Relaxed structures: AgIn with Sn on 1 of 10 In sites

The cell and atoms relaxed within their starting symmetry. The learned potential PET-MAD chose the sites of any additives.

The crystal (Ag10In9Sn), relaxed in r2SCAN:
{"group": "P-1", "cell": {"a": 7.377, "b": 7.896, "c": 8.192, "alpha": 84.75, "beta": 66.6, "gamma": 80.24}, "sites": [["Ag", "2i", 0.0814, 0.8564, 0.7012], ["Ag", "2i", 0.269, 0.943, 0.3149], ["Ag", "2i", 0.3278, 0.6285, 0.1426], ["Ag", "2i", 0.3511, 0.2687, 0.7573], ["Ag", "2i", 0.379, 0.6325, 0.7825], ["In", "1f", 0.5, 0, 0.5], ["In", "2i", 0.074, 0.2332, 0.5862], ["In", "2i", 0.2231, 0.9549, 0.9655], ["In", "2i", 0.2774, 0.5466, 0.5027], ["In", "2i", 0.3068, 0.2697, 0.1319], ["Sn", "1c", 0, 0.5, 0]]}
